Relaxed structures from a DFT study of an adlayer of atomic F on Co(0001)

They can include metastable forms and reference structures, such as a clean host or a free molecule. Learned potentials proposed many of the starting structures, and made any amorphous part.

A slab (Co64F16, net moment 113.8 μB), relaxed in rev-vdW-DF2 with the first 32 atoms held:
80
Lattice="9.913 0 0 -4.9565 8.5849 0 0 0 20" pbc="T T F"
Co 0 1.431 6
Co 2.478 1.431 6
Co 4.957 1.431 6
Co 7.435 1.431 6
Co -1.239 3.577 6
Co 1.239 3.577 6
Co 3.717 3.577 6
Co 6.196 3.577 6
Co -2.478 5.723 6
Co 0 5.723 6
Co 2.478 5.723 6
Co 4.957 5.723 6
Co -3.717 7.87 6
Co -1.239 7.87 6
Co 1.239 7.87 6
Co 3.717 7.87 6
Co 1.239 0.715 8.001
Co 3.717 0.715 8.001
Co 6.196 0.715 8.001
Co 8.674 0.715 8.001
Co 0 2.862 8.001
Co 2.478 2.862 8.001
Co 4.957 2.862 8.001
Co 7.435 2.862 8.001
Co -1.239 5.008 8.001
Co 1.239 5.008 8.001
Co 3.717 5.008 8.001
Co 6.196 5.008 8.001
Co -2.478 7.154 8.001
Co 0 7.154 8.001
Co 2.478 7.154 8.001
Co 4.957 7.154 8.001
Co 0 1.431 10.011
Co 2.478 1.431 10.01
Co 4.956 1.431 10.011
Co 7.434 1.431 10.01
Co -1.239 3.577 10.011
Co 1.239 3.577 10.01
Co 3.717 3.577 10.011
Co 6.196 3.577 10.01
Co -2.478 5.723 10.011
Co 0 5.723 10.01
Co 2.478 5.723 10.011
Co 4.956 5.723 10.011
Co -3.717 7.869 10.01
Co -1.239 7.869 10.011
Co 1.239 7.869 10.011
Co 3.717 7.87 10.011
Co 1.238 0.714 12.048
Co 3.719 0.716 12.049
Co 6.196 0.714 12.048
Co 8.674 0.715 12.048
Co 0 2.861 12.047
Co 2.478 2.862 12.048
Co 4.956 2.861 12.047
Co 7.435 2.863 12.048
Co -1.24 5.007 12.049
Co 1.239 5.008 12.047
Co 3.717 5.007 12.049
Co 6.196 5.008 12.048
Co -2.477 7.154 12.048
Co 0 7.155 12.049
Co 2.479 7.153 12.048
Co 4.956 7.154 12.048
F -0.001 0 13.426
F 2.479 0.001 13.424
F 4.957 0.001 13.427
F 7.435 0 13.425
F -1.239 2.147 13.425
F 1.239 2.146 13.424
F 3.717 2.147 13.425
F 6.196 2.147 13.424
F -2.479 4.293 13.427
F 0 4.293 13.425
F 2.477 4.293 13.426
F 4.957 4.293 13.425
F -3.717 6.439 13.425
F -1.239 6.439 13.426
F 1.239 6.44 13.425
F 3.717 6.439 13.426

A slab (Co64F18, net moment 116.5 μB), relaxed in rev-vdW-DF2 with the first 32 atoms held:
82
Lattice="9.913 0 0 -4.9565 8.5849 0 0 0 20" pbc="T T F"
Co 0 1.431 6
Co 2.478 1.431 6
Co 4.957 1.431 6
Co 7.435 1.431 6
Co -1.239 3.577 6
Co 1.239 3.577 6
Co 3.717 3.577 6
Co 6.196 3.577 6
Co -2.478 5.723 6
Co 0 5.723 6
Co 2.478 5.723 6
Co 4.957 5.723 6
Co -3.717 7.87 6
Co -1.239 7.87 6
Co 1.239 7.87 6
Co 3.717 7.87 6
Co 1.239 0.715 8.001
Co 3.717 0.715 8.001
Co 6.196 0.715 8.001
Co 8.674 0.715 8.001
Co 0 2.862 8.001
Co 2.478 2.862 8.001
Co 4.957 2.862 8.001
Co 7.435 2.862 8.001
Co -1.239 5.008 8.001
Co 1.239 5.008 8.001
Co 3.717 5.008 8.001
Co 6.196 5.008 8.001
Co -2.478 7.154 8.001
Co 0 7.154 8.001
Co 2.478 7.154 8.001
Co 4.957 7.154 8.001
Co -0.006 1.378 9.958
Co 7.463 1.428 10.018
Co 4.969 1.455 10.028
Co -1.234 3.574 10.031
Co 3.709 3.589 10.026
Co 6.199 3.601 10.028
Co -2.466 5.748 10.027
Co 0.028 5.721 10.018
Co 2.472 5.671 9.958
Co -3.726 7.881 10.026
Co -1.236 7.894 10.028
Co 1.244 7.867 10.031
Co 3.696 7.885 10.05
Co 2.447 1.442 10.097
Co 1.218 3.592 10.05
Co 4.925 5.734 10.097
Co -0.027 2.635 11.887
Co 4.922 2.95 11.927
Co 2.451 6.927 11.886
Co -2.513 7.243 11.927
Co 3.78 0.748 12.003
Co 6.192 0.686 11.957
Co 7.448 2.878 11.979
Co 2.492 3.008 12.036
Co -1.242 4.979 11.957
Co 6.259 5.04 12.002
Co 0.013 7.17 11.979
Co 4.97 7.3 12.036
F 0.107 0.81 12.79
F 2.586 5.102 12.79
F 7.383 1.44 13.343
F -0.053 5.733 13.343
F 2.678 1.41 13.501
F 0.947 3.317 13.493
F -2.419 4.254 13.476
F 5.157 5.702 13.5
F 3.426 7.609 13.492
F 0.059 8.547 13.476
F 4.95 3.017 13.827
F -2.484 7.309 13.827
Co 8.945 0.701 14.495
Co 1.51 4.994 14.495
Co 2.352 0.19 15.06
Co 4.83 4.483 15.061
F 2.993 4.12 15.375
F -4.442 8.412 15.375
F -1.065 2.161 15.467
F 1.413 6.454 15.467
F 3.365 0.798 16.333
F 5.844 5.09 16.334

A slab (Co64F18, net moment 116.3 μB), relaxed in rev-vdW-DF2 with the first 32 atoms held:
82
Lattice="9.913 0 0 -4.9565 8.5849 0 0 0 20" pbc="T T F"
Co 0 1.431 6
Co 2.478 1.431 6
Co 4.957 1.431 6
Co 7.435 1.431 6
Co -1.239 3.577 6
Co 1.239 3.577 6
Co 3.717 3.577 6
Co 6.196 3.577 6
Co -2.478 5.723 6
Co 0 5.723 6
Co 2.478 5.723 6
Co 4.957 5.723 6
Co -3.717 7.87 6
Co -1.239 7.87 6
Co 1.239 7.87 6
Co 3.717 7.87 6
Co 1.239 0.715 8.001
Co 3.717 0.715 8.001
Co 6.196 0.715 8.001
Co 8.674 0.715 8.001
Co 0 2.862 8.001
Co 2.478 2.862 8.001
Co 4.957 2.862 8.001
Co 7.435 2.862 8.001
Co -1.239 5.008 8.001
Co 1.239 5.008 8.001
Co 3.717 5.008 8.001
Co 6.196 5.008 8.001
Co -2.478 7.154 8.001
Co 0 7.154 8.001
Co 2.478 7.154 8.001
Co 4.957 7.154 8.001
Co 2.462 1.444 10.017
Co 7.401 1.397 9.976
Co -1.239 3.583 9.959
Co 1.228 3.584 10.028
Co 3.724 3.576 10.022
Co -2.485 5.711 10.023
Co 0.006 5.723 9.987
Co 2.495 5.732 10.041
Co 4.997 5.753 10.04
Co -3.7 7.89 9.954
Co -1.27 7.884 10.013
Co 1.24 7.865 10.039
Co 3.676 7.888 10.002
Co 4.942 1.425 10.061
Co 6.195 3.604 10.108
Co -0.018 1.419 10.279
Co 7.605 2.612 11.913
Co 2.453 2.853 11.949
Co -1.166 4.948 11.934
Co 3.822 4.962 11.938
Co -0.062 7.137 11.885
Co 4.952 7.509 11.866
Co 3.688 0.719 11.998
Co 4.957 2.865 12.006
Co 1.232 5.018 11.967
Co -2.432 7.011 11.979
Co 6.161 0.701 12.053
Co 2.485 7.165 12.087
F -0.419 1.937 12.194
F -3.512 8.556 12.827
F 5.275 5.844 13.094
F 7.513 4.149 13.259
F 2.614 5.537 13.405
F 0.996 7.725 13.409
F 3.788 8.025 13.431
F 7.159 1.499 13.583
F 0.11 4.691 13.599
F 1.888 2.643 13.741
F 5.053 3.352 13.86
F 3.694 0.634 13.956
F -2.324 6.646 14.02
Co 6.174 4.822 14.53
Co -2.782 8.394 14.742
Co 8.595 0.749 14.893
Co 0.769 3.546 15.049
F -0.874 2.605 15.148
F 0.583 0.373 15.497
F 7.594 0.053 16.141
F 6.25 5.393 16.18
F 1.666 4.054 16.451

A slab (Co64F18, net moment 116.2 μB), relaxed in rev-vdW-DF2 with the first 32 atoms held:
82
Lattice="9.913 0 0 -4.9565 8.5849 0 0 0 20" pbc="T T F"
Co 0 1.431 6
Co 2.478 1.431 6
Co 4.957 1.431 6
Co 7.435 1.431 6
Co -1.239 3.577 6
Co 1.239 3.577 6
Co 3.717 3.577 6
Co 6.196 3.577 6
Co -2.478 5.723 6
Co 0 5.723 6
Co 2.478 5.723 6
Co 4.957 5.723 6
Co -3.717 7.87 6
Co -1.239 7.87 6
Co 1.239 7.87 6
Co 3.717 7.87 6
Co 1.239 0.715 8.001
Co 3.717 0.715 8.001
Co 6.196 0.715 8.001
Co 8.674 0.715 8.001
Co 0 2.862 8.001
Co 2.478 2.862 8.001
Co 4.957 2.862 8.001
Co 7.435 2.862 8.001
Co -1.239 5.008 8.001
Co 1.239 5.008 8.001
Co 3.717 5.008 8.001
Co 6.196 5.008 8.001
Co -2.478 7.154 8.001
Co 0 7.154 8.001
Co 2.478 7.154 8.001
Co 4.957 7.154 8.001
Co 0.03 1.414 9.984
Co 4.924 1.433 9.997
Co 7.473 1.444 10.013
Co 2.508 1.465 9.989
Co 6.205 3.524 10.021
Co -1.241 3.557 10.038
Co 1.281 3.603 9.995
Co 3.734 3.592 10.048
Co -2.513 5.652 10.038
Co -0.031 5.739 10.022
Co 2.499 5.752 10.021
Co -3.74 7.848 9.993
Co -1.288 7.891 10.034
Co 1.23 7.886 10.035
Co 4.937 5.724 10.085
Co 3.717 7.874 10.067
Co 1.414 0.68 11.881
Co 6.216 0.944 11.928
Co 0.062 2.827 11.855
Co 1.257 5.212 11.931
Co -2.521 7.002 11.896
Co -0.069 7.282 11.931
Co 8.752 0.804 12.032
Co -1.225 4.974 11.96
Co 4.997 7.164 12.003
Co 2.435 7.308 12.036
Co 5.667 4.65 12.059
F 6.216 2.699 12.715
F 3.896 4.133 12.862
F 1.361 3.652 13.107
F 4.913 0.028 13.402
F 7.553 0.119 13.442
F 2.26 1.266 13.456
F -0.644 2.069 13.599
F 2.062 6.025 13.616
F -2.134 7.24 13.777
F -0.999 4.847 13.864
F 5.018 7.343 13.939
F 6.201 4.966 13.977
Co 2.718 4.263 14.483
Co 3.571 0.587 14.729
Co -0.607 3.386 15.057
Co -3.467 6.753 15.138
F 4.655 2.072 15.354
Co 5.805 3.708 15.537
F 1.186 3.669 15.656
F 4.059 4.648 15.739
F 7.597 2.949 15.782
F -2.557 8.31 15.992
F 6.495 5.382 16.434

A slab (Co64F18, net moment 116.1 μB), relaxed in rev-vdW-DF2 with the first 32 atoms held:
82
Lattice="9.913 0 0 -4.9565 8.5849 0 0 0 20" pbc="T T F"
Co 0 1.431 6
Co 2.478 1.431 6
Co 4.957 1.431 6
Co 7.435 1.431 6
Co -1.239 3.577 6
Co 1.239 3.577 6
Co 3.717 3.577 6
Co 6.196 3.577 6
Co -2.478 5.723 6
Co 0 5.723 6
Co 2.478 5.723 6
Co 4.957 5.723 6
Co -3.717 7.87 6
Co -1.239 7.87 6
Co 1.239 7.87 6
Co 3.717 7.87 6
Co 1.239 0.715 8.001
Co 3.717 0.715 8.001
Co 6.196 0.715 8.001
Co 8.674 0.715 8.001
Co 0 2.862 8.001
Co 2.478 2.862 8.001
Co 4.957 2.862 8.001
Co 7.435 2.862 8.001
Co -1.239 5.008 8.001
Co 1.239 5.008 8.001
Co 3.717 5.008 8.001
Co 6.196 5.008 8.001
Co -2.478 7.154 8.001
Co 0 7.154 8.001
Co 2.478 7.154 8.001
Co 4.957 7.154 8.001
Co 0.006 1.382 10.018
Co 4.951 1.43 10.024
Co 7.409 1.429 10.004
Co 1.275 3.579 9.981
Co 3.726 3.584 10.036
Co -2.482 5.739 10.028
Co 0.005 5.74 10.012
Co 2.47 5.724 10.006
Co 4.949 5.716 10.029
Co -3.731 7.885 10.009
Co -1.238 7.854 9.993
Co 1.202 7.866 10.017
Co 3.669 7.884 10.019
Co 2.487 1.391 10.059
Co -1.234 3.614 10.109
Co 6.203 3.578 10.065
F -0.536 2.328 11.707
Co 6.244 0.715 11.937
Co 2.378 2.744 11.949
Co 1.21 4.984 11.908
Co 2.367 7.119 11.927
Co 4.914 7.302 11.903
Co 3.828 0.651 11.987
Co 4.904 2.82 12
Co 3.654 5.045 12.007
Co 6.213 5.073 12.005
Co -1.244 5.265 12.022
Co -2.547 7.251 11.969
Co 7.517 2.836 12.122
F -0.642 7.279 12.911
F 9.662 0.092 13.249
F 4.929 5.874 13.345
F 3.583 3.573 13.354
F 6.177 3.563 13.363
F 1.269 2.153 13.465
F 6.236 0.748 13.832
F 1.181 4.798 13.77
F 2.538 7.118 13.794
F 3.608 0.955 13.884
F -1.359 4.831 13.889
F -2.96 7.528 13.923
F 8.321 2.257 14.066
Co 8.021 0.281 14.462
Co -0.042 3.481 14.49
Co 1.112 0.676 14.881
Co -1.218 7.871 14.909
F 0.092 7.072 15.745
F 9.356 0.051 15.753
F 0.627 2.412 15.854
F 2.462 0.146 16.123

A slab (Co64F18, net moment 105.3 μB), relaxed in rev-vdW-DF2 with the first 32 atoms held:
82
Lattice="9.913 0 0 -4.9565 8.5849 0 0 0 20" pbc="T T F"
Co 0 1.431 6
Co 2.478 1.431 6
Co 4.957 1.431 6
Co 7.435 1.431 6
Co -1.239 3.577 6
Co 1.239 3.577 6
Co 3.717 3.577 6
Co 6.196 3.577 6
Co -2.478 5.723 6
Co 0 5.723 6
Co 2.478 5.723 6
Co 4.957 5.723 6
Co -3.717 7.87 6
Co -1.239 7.87 6
Co 1.239 7.87 6
Co 3.717 7.87 6
Co 1.239 0.715 8.001
Co 3.717 0.715 8.001
Co 6.196 0.715 8.001
Co 8.674 0.715 8.001
Co 0 2.862 8.001
Co 2.478 2.862 8.001
Co 4.957 2.862 8.001
Co 7.435 2.862 8.001
Co -1.239 5.008 8.001
Co 1.239 5.008 8.001
Co 3.717 5.008 8.001
Co 6.196 5.008 8.001
Co -2.478 7.154 8.001
Co 0 7.154 8.001
Co 2.478 7.154 8.001
Co 4.957 7.154 8.001
Co 2.479 1.43 10.004
Co 4.952 1.434 9.984
Co 7.42 1.439 9.997
Co -1.243 3.579 9.986
Co 3.717 3.577 10.047
Co 6.191 3.579 9.984
Co -2.482 5.726 9.984
Co -0.015 5.732 9.997
Co 4.958 5.723 10.004
Co -3.718 7.87 10.047
Co -1.244 7.872 9.984
Co 1.235 7.872 9.986
Co 0.001 1.417 10.054
Co 1.252 3.583 10.053
Co 2.479 5.71 10.053
Co 3.73 7.876 10.054
Co -0.01 2.868 11.94
Co 2.468 7.16 11.94
Co 3.791 0.673 11.982
Co 6.131 0.69 11.998
Co 5.017 2.827 11.996
Co 7.424 2.931 11.999
Co -1.304 4.982 11.998
Co 6.27 4.965 11.982
Co -2.417 7.119 11.996
Co -0.01 7.223 11.999
Co 1.512 0.737 12.137
Co 2.595 2.614 12.134
Co 3.991 5.03 12.136
Co 5.074 6.908 12.135
Co 8.33 0.914 12.151
Co 0.896 5.206 12.151
F 9.823 0.052 12.62
F 2.389 4.344 12.618
F 3.851 0.638 13.692
F 6.133 0.672 13.713
F 0.137 2.782 13.656
F 5.043 2.812 13.716
F 7.442 2.938 13.714
F 6.329 4.931 13.692
F -1.301 4.964 13.713
F -2.391 7.104 13.716
F 2.616 7.075 13.656
F 0.008 7.23 13.715
F 1.559 0.675 13.886
F 8.334 0.911 13.917
F 2.672 2.606 13.884
F 4.037 4.968 13.886
F 0.901 5.203 13.917
F 5.152 6.898 13.884

A slab (Co64F18, net moment 116.8 μB), relaxed in rev-vdW-DF2 with the first 32 atoms held:
82
Lattice="9.913 0 0 -4.9565 8.5849 0 0 0 20" pbc="T T F"
Co 0 1.431 6
Co 2.478 1.431 6
Co 4.957 1.431 6
Co 7.435 1.431 6
Co -1.239 3.577 6
Co 1.239 3.577 6
Co 3.717 3.577 6
Co 6.196 3.577 6
Co -2.478 5.723 6
Co 0 5.723 6
Co 2.478 5.723 6
Co 4.957 5.723 6
Co -3.717 7.87 6
Co -1.239 7.87 6
Co 1.239 7.87 6
Co 3.717 7.87 6
Co 1.239 0.715 8.001
Co 3.717 0.715 8.001
Co 6.196 0.715 8.001
Co 8.674 0.715 8.001
Co 0 2.862 8.001
Co 2.478 2.862 8.001
Co 4.957 2.862 8.001
Co 7.435 2.862 8.001
Co -1.239 5.008 8.001
Co 1.239 5.008 8.001
Co 3.717 5.008 8.001
Co 6.196 5.008 8.001
Co -2.478 7.154 8.001
Co 0 7.154 8.001
Co 2.478 7.154 8.001
Co 4.957 7.154 8.001
Co 2.465 1.4 9.981
Co 4.953 1.432 10.034
Co -1.258 3.595 10.036
Co 1.24 3.592 10.03
Co 3.689 3.617 10.045
Co 6.197 3.554 10.023
Co -2.483 5.724 10.034
Co 2.5 5.742 10.05
Co 4.941 5.694 9.986
Co -1.237 7.845 10.021
Co -3.745 7.908 10.046
Co 1.219 7.889 10.034
Co 3.722 7.888 10.032
Co 0.023 1.449 10.055
Co 7.459 1.418 10.066
Co 0.024 5.711 10.065
Co 2.433 2.752 11.915
Co 4.915 7.047 11.923
Co 2.495 7.257 11.948
Co 3.673 0.656 11.963
Co 7.457 2.817 12.04
Co 4.854 2.903 11.95
Co 0.016 2.955 11.958
Co -1.265 5.043 12.05
Co 6.144 4.952 11.968
Co 0.026 7.109 12.042
Co -2.578 7.197 11.951
Co 8.907 0.623 12.145
Co 6.166 0.75 12.055
Co 1.467 4.905 12.131
F 2.225 1.171 13.184
F 4.74 5.494 13.231
F 6.107 3.522 13.346
F -1.321 7.816 13.349
F 7.524 1.348 13.397
F 4.762 1.54 13.37
F -1.29 3.663 13.404
F 0.098 5.634 13.394
F -2.657 5.831 13.365
F 2.525 6.037 13.429
F 1.2 7.949 13.407
F 0.035 1.769 13.479
F 2.331 3.708 13.616
F 4.778 8.02 13.609
Co 1.155 0.734 14.849
Co 3.616 4.993 14.846
F 4.212 3.495 15.495
F -3.269 7.792 15.484
F 1.134 2.125 15.899
F 3.503 6.386 15.887

A slab (Co64F20, net moment 118.4 μB), relaxed in rev-vdW-DF2 with the first 32 atoms held:
84
Lattice="9.913 0 0 -4.9565 8.5849 0 0 0 20" pbc="T T F"
Co 0 1.431 6
Co 2.478 1.431 6
Co 4.957 1.431 6
Co 7.435 1.431 6
Co -1.239 3.577 6
Co 1.239 3.577 6
Co 3.717 3.577 6
Co 6.196 3.577 6
Co -2.478 5.723 6
Co 0 5.723 6
Co 2.478 5.723 6
Co 4.957 5.723 6
Co -3.717 7.87 6
Co -1.239 7.87 6
Co 1.239 7.87 6
Co 3.717 7.87 6
Co 1.239 0.715 8.001
Co 3.717 0.715 8.001
Co 6.196 0.715 8.001
Co 8.674 0.715 8.001
Co 0 2.862 8.001
Co 2.478 2.862 8.001
Co 4.957 2.862 8.001
Co 7.435 2.862 8.001
Co -1.239 5.008 8.001
Co 1.239 5.008 8.001
Co 3.717 5.008 8.001
Co 6.196 5.008 8.001
Co -2.478 7.154 8.001
Co 0 7.154 8.001
Co 2.478 7.154 8.001
Co 4.957 7.154 8.001
Co -0.021 1.404 10.049
Co 2.443 1.437 10.006
Co 4.984 1.43 9.982
Co -1.262 3.591 9.97
Co 1.227 3.599 10.027
Co 6.209 3.578 9.979
Co -2.451 5.722 9.982
Co 2.457 5.697 10.049
Co 4.921 5.73 10.006
Co -1.225 7.87 9.979
Co 1.216 7.883 9.97
Co 3.705 7.892 10.027
Co 7.423 1.445 10.076
Co 3.74 3.57 10.105
Co -0.012 5.738 10.075
Co -3.695 7.863 10.105
Co 3.739 0.792 11.825
Co -0.086 2.871 11.842
Co 6.217 5.085 11.824
Co 2.392 7.163 11.842
Co 5.559 2.517 11.985
Co 2.425 2.837 11.985
Co -1.875 6.808 11.985
Co 4.903 7.129 11.984
Co 1.256 0.778 12.094
Co 3.734 5.071 12.094
F 9.417 0.227 13.09
F 1.982 4.519 13.09
F 6.911 3.965 13.153
F -0.522 8.256 13.152
F 6.346 1.385 13.343
F -1.09 5.677 13.345
F 4.363 3.453 13.404
F -3.071 7.745 13.404
F -0.434 3.041 13.696
F 2.044 7.334 13.696
F 1.999 1.949 13.872
F 4.477 6.242 13.872
Co 5.724 0.056 14.705
Co -1.712 4.348 14.706
Co 1.434 3.625 14.834
Co 3.913 7.917 14.835
Co 4.892 3.327 15.339
Co -2.542 7.619 15.339
F 6.747 3.35 15.634
F -0.687 7.643 15.633
F 4.711 1.493 15.659
F -2.724 5.785 15.661
F 7.4 0.059 15.793
F 3.117 3.959 15.788
F -0.035 4.351 15.793
F -4.317 8.251 15.788
